Relaxed crystal structures

CdZnS2 (I-42d), relaxed in r2SCANh:
{"group": "I-42d", "cell": {"a": 5.655, "c": 11.114}, "sites": [["Cd", "4a", 0, 0, 0], ["Zn", "4b", 0, 0, 0.5], ["S", "8d", 0.2796, 0.25, 0.125]]}

MgCdS2 (I-42d), relaxed in r2SCANh:
{"group": "I-42d", "cell": {"a": 5.756, "c": 11.527}, "sites": [["Cd", "4a", 0, 0, 0], ["Mg", "4b", 0, 0, 0.5], ["S", "8d", 0.2645, 0.25, 0.125]]}

MgCdS2 (I-42d), relaxed in PBEsol:
{"group": "I-42d", "cell": {"a": 5.728, "c": 11.495}, "sites": [["Cd", "4a", 0, 0, 0], ["Mg", "4b", 0, 0, 0.5], ["S", "8d", 0.2618, 0.25, 0.125]]}

CdZnS2 (Pmc21), relaxed in r2SCANh:
{"group": "Pmc2_1", "cell": {"a": 3.951, "b": 6.93, "c": 6.509}, "sites": [["Cd", "2a", 0, 0.3282, 0], ["Zn", "2b", 0.5, 0.8379, -0.0039], ["S", "2a", 0, 0.3201, 0.3901], ["S", "2b", 0.5, 0.8529, 0.3553]]}

Cd3BeS4 (I-42m), relaxed in r2SCANh:
{"group": "I-42m", "cell": {"a": 5.624, "c": 11.104}, "sites": [["Be", "2a", 0, 0, 0], ["Cd", "2b", 0, 0, 0.5], ["Cd", "4d", 0, 0.5, 0.25], ["S", "8i", 0.2187, 0.2187, 0.1114]]}

MgCdS2 (Pmc21), relaxed in r2SCANh:
{"group": "Pmc2_1", "cell": {"a": 4.091, "b": 7.066, "c": 6.615}, "sites": [["Cd", "2a", 0, 0.331, 0], ["Mg", "2b", 0.5, 0.8336, -0.0014], ["S", "2a", 0, 0.3259, 0.3856], ["S", "2b", 0.5, 0.8422, 0.3689]]}

Cd3BeS4 (Pm), relaxed in r2SCANh:
{"group": "Pm", "cell": {"a": 6.932, "b": 3.931, "c": 6.503, "beta": 90.11}, "sites": [["Cd", "1a", 0.335, 0, 0], ["Cd", "1a", 0.6779, 0, 0.5112], ["Cd", "1b", 0.1454, 0.5, 0.5039], ["Be", "1b", 0.8355, 0.5, 1.0038], ["S", "1a", 0.3361, 0, 0.3882], ["S", "1a", 0.6961, 0, 0.8996], ["S", "1b", 0.8251, 0.5, 0.3268], ["S", "1b", 0.122, 0.5, 0.8909]]}

Cd3BeS4 (P-43m), relaxed in r2SCANh:
{"group": "P-43m", "cell": {"a": 6.134}, "sites": [["Be", "1a", 0, 0, 0], ["Cd", "3d", 0.5, 0, 0], ["S", "4e", 0.2055, 0.2055, 0.2055]]}
